Relaxed structures: Pnma Ca2Sn(100) on I222 Ag2BaSnS4(001)

2 cells of Ca2Sn(100) on 2 of Ag2BaSnS4(001), with [001] along [110]; the film is strained by +4.6% and −2.6% in the plane and −0.9% along its normal. The learned potential PET-MAD placed the film on the substrate, for up to three pairs of terminations. DFT then relaxed up to 6 Å on each side of the interface, with the rest of the substrate held and the rest of the film rigid, and the same atoms of each slab alone.

The interface (24 Ag, 12 Ba, 48 Ca, 48 S and 36 Sn atoms), relaxed in r2SCAN+rVV10:
168
Lattice="6.8451 7.1502 0 -6.8451 7.1502 0 0 0 60.48" pbc="T T F"
Ag -0.009 0.015 6.726
S -4.937 5.763 6.656
S 1.908 5.763 6.656
Ag -0.009 7.165 6.726
S -1.927 8.564 6.657
S 4.918 8.564 6.657
Sn -3.429 7.159 7.902
Sn 3.416 7.159 7.902
Ba 0.001 3.582 8.166
Ba 0.001 10.732 8.166
S -2.082 5.752 9.36
S 4.763 5.752 9.36
S -4.769 8.562 9.372
S 2.076 8.562 9.372
Ag -0.001 0.006 9.682
Ag -0.001 7.156 9.682
Ag -3.425 3.58 10.492
Ag 3.42 3.58 10.492
S -1.383 2.164 10.718
S 1.377 4.994 10.72
S -1.383 9.314 10.718
S 1.376 12.144 10.72
Sn 0 3.575 12.076
Ba -3.423 7.15 12.076
Ba 3.423 7.15 12.076
Sn 0 10.725 12.076
S 1.39 2.184 13.455
S -1.39 4.966 13.455
S 1.39 9.334 13.455
S -1.39 12.116 13.455
Ag -3.423 3.575 13.6
Ag 3.423 3.575 13.6
Ag 0 0 14.598
Ag 0 7.15 14.598
S -4.813 5.759 14.742
S 2.032 5.759 14.742
S -2.032 8.541 14.742
S 4.813 8.541 14.742
Ba 0 3.575 16.121
Sn -3.423 7.15 16.121
Sn 3.423 7.15 16.121
Ba 0 10.725 16.121
S -2.032 5.759 17.5
S 4.813 5.759 17.5
S -4.813 8.541 17.5
S 2.032 8.541 17.5
Ag 0 0 17.644
Ag 0 7.15 17.644
Ag -3.423 3.575 18.642
Ag 3.423 3.575 18.642
S -1.39 2.184 18.787
S 1.39 4.966 18.787
S -1.39 9.334 18.787
S 1.39 12.116 18.787
Sn 0 3.575 20.166
Ba -3.423 7.15 20.166
Ba 3.423 7.15 20.166
Sn 0 10.725 20.166
S 1.39 2.184 21.544
S -1.39 4.966 21.544
S 1.39 9.334 21.544
S -1.39 12.116 21.544
Ag -3.423 3.575 21.689
Ag 3.423 3.575 21.689
Ag 0 0 22.687
Ag 0 7.15 22.687
S -4.813 5.759 22.831
S 2.032 5.759 22.831
S -2.032 8.541 22.831
S 4.813 8.541 22.831
Ba 0 3.575 24.21
Sn -3.423 7.15 24.21
Sn 3.423 7.15 24.21
Ba 0 10.725 24.21
S 4.886 5.685 25.458
S -4.854 8.548 25.549
S -2.058 5.753 25.582
S 2.061 8.521 25.652
Ag 0.083 14.172 25.677
Ag -0.128 7.338 26.044
Ag 3.262 10.761 26.625
S 1.533 5.042 26.803
Ag -3.353 10.653 26.801
S -1.407 2.392 26.939
S 1.134 11.942 27.116
S -1.517 9.184 27.478
Ba -3.743 6.989 28.066
Ba 3.926 7.012 28.099
Sn 0.021 3.838 28.238
Sn 0.33 10.327 28.917
S -1.275 5.533 29.391
S 1.553 2.41 29.48
Ag -2.327 9.195 30.074
S -1.413 11.843 30.091
S 2.636 7.005 30.738
Ca 2.814 4.379 31.036
Ca 0.052 7.422 31.057
Ca -2.431 4.888 31.781
Ag 4.304 8.725 31.927
Ca 0.769 1.723 31.984
Sn -2.924 8.205 32.565
Ca -0.831 10.808 32.72
Sn 2.149 10.168 32.933
Sn 0.381 4.661 33.246
Sn 5.784 6.784 33.301
Ca 2.545 6.973 33.568
Ca -4.946 6.044 34.366
Ca -1.779 2.709 34.649
Ca 2.659 3.313 34.975
Ca -0.93 7.033 34.953
Ca 1.613 9.701 36.001
Ca 5.084 6.028 36.2
Sn 0.361 1.225 36.727
Sn -3.061 4.8 36.727
Sn 2.075 6.588 36.765
Sn -1.348 10.163 36.765
Ca -0.064 4.299 37.465
Ca -3.486 7.875 37.465
Ca 4.165 8.697 38.511
Ca 0.742 12.272 38.511
Ca 3.328 4.275 38.898
Ca -0.095 7.85 38.898
Ca 0.707 1.52 39.948
Ca -2.715 5.095 39.948
Sn 5.415 6.378 40.645
Sn 1.992 9.953 40.645
Sn 0.279 4.588 40.681
Sn -3.144 8.164 40.681
Ca 2.418 6.879 41.38
Ca -1.004 10.454 41.38
Ca -1.808 2.486 42.433
Ca -5.23 6.062 42.433
Ca 2.454 3.332 42.819
Ca -0.969 6.907 42.819
Ca 5.071 6.086 43.861
Ca 1.648 9.661 43.861
Sn 0.361 1.225 44.565
Sn -3.061 4.8 44.565
Sn 2.075 6.588 44.603
Sn -1.348 10.163 44.603
Ca -0.064 4.299 45.304
Ca -3.486 7.875 45.304
Ca 4.165 8.697 46.349
Ca 0.742 12.272 46.349
Ca 3.328 4.275 46.736
Ca -0.095 7.85 46.736
Ca 0.707 1.52 47.786
Ca -2.715 5.095 47.786
Sn 0.279 4.588 48.519
Sn 5.415 6.378 48.484
Sn -3.144 8.164 48.519
Sn 1.992 9.953 48.484
Ca 2.404 6.877 49.192
Ca -1.019 10.452 49.192
Ca -1.828 2.472 50.274
Ca -5.251 6.047 50.274
Ca 2.448 3.311 50.732
Ca -0.974 6.886 50.732
Ca 4.921 5.98 51.619
Ca 1.499 9.555 51.619
Sn 1.984 6.577 52.379
Sn -1.438 10.152 52.379
Sn 0.279 1.085 52.659
Sn -3.144 4.66 52.659
Ca -0.006 4.315 53.294
Ca -3.428 7.89 53.294
Ca 4.138 8.708 53.842
Ca 0.715 12.283 53.842

The strained slab of Pnma Ca2Sn(100) alone (48 Ca and 24 Sn atoms), relaxed in r2SCAN+rVV10:
72
Lattice="6.8451 7.1502 0 -6.8451 7.1502 0 0 0 35.84" pbc="T T F"
Ca 3.321 4.198 6.682
Ca -0.101 7.771 6.682
Ca 0.615 1.447 7.208
Ca -2.81 5.025 7.211
Sn 0.332 4.67 7.87
Sn -3.09 8.247 7.869
Sn 5.471 6.332 8.16
Sn 2.049 9.906 8.159
Ca 2.534 6.93 8.899
Ca -0.888 10.506 8.898
Ca -1.821 2.462 9.788
Ca -5.247 6.037 9.793
Ca 2.434 3.276 10.262
Ca -0.989 6.852 10.262
Ca 5.061 6.038 11.331
Ca 1.639 9.613 11.33
Sn 0.331 1.172 12.024
Sn -3.091 4.747 12.024
Sn 2.045 6.535 12.062
Sn -1.378 10.11 12.062
Ca -0.094 4.246 12.763
Ca -3.516 7.821 12.763
Ca 4.135 8.644 13.809
Ca 0.712 12.219 13.809
Ca 3.298 4.222 14.196
Ca -0.125 7.797 14.196
Ca 0.677 1.467 15.245
Ca -2.745 5.042 15.245
Sn 5.385 6.324 15.943
Sn 1.962 9.899 15.943
Sn 0.249 4.535 15.979
Sn -3.174 8.11 15.979
Ca 2.388 6.825 16.677
Ca -1.034 10.4 16.677
Ca -1.838 2.433 17.73
Ca -5.26 6.008 17.73
Ca 2.424 3.279 18.116
Ca -0.999 6.854 18.116
Ca 5.041 6.032 19.159
Ca 1.618 9.608 19.159
Sn 0.331 1.172 19.863
Sn -3.091 4.747 19.863
Sn 2.045 6.535 19.901
Sn -1.378 10.11 19.901
Ca -0.094 4.246 20.601
Ca -3.516 7.821 20.601
Ca 4.135 8.644 21.647
Ca 0.712 12.219 21.647
Ca 3.298 4.222 22.034
Ca -0.125 7.797 22.034
Ca 0.677 1.467 23.084
Ca -2.745 5.042 23.084
Sn 0.249 4.535 23.817
Sn 5.385 6.324 23.782
Sn -3.174 8.11 23.817
Sn 1.962 9.899 23.782
Ca 2.373 6.824 24.49
Ca -1.049 10.399 24.49
Ca -1.858 2.418 25.572
Ca -5.281 5.994 25.572
Ca 2.418 3.257 26.03
Ca -1.004 6.832 26.03
Ca 4.891 5.927 26.916
Ca 1.468 9.502 26.916
Sn 1.954 6.524 27.676
Sn -1.468 10.099 27.676
Sn 0.249 1.032 27.957
Sn -3.174 4.607 27.957
Ca -0.036 4.262 28.592
Ca -3.458 7.837 28.592
Ca 4.108 8.655 29.139
Ca 0.685 12.23 29.139
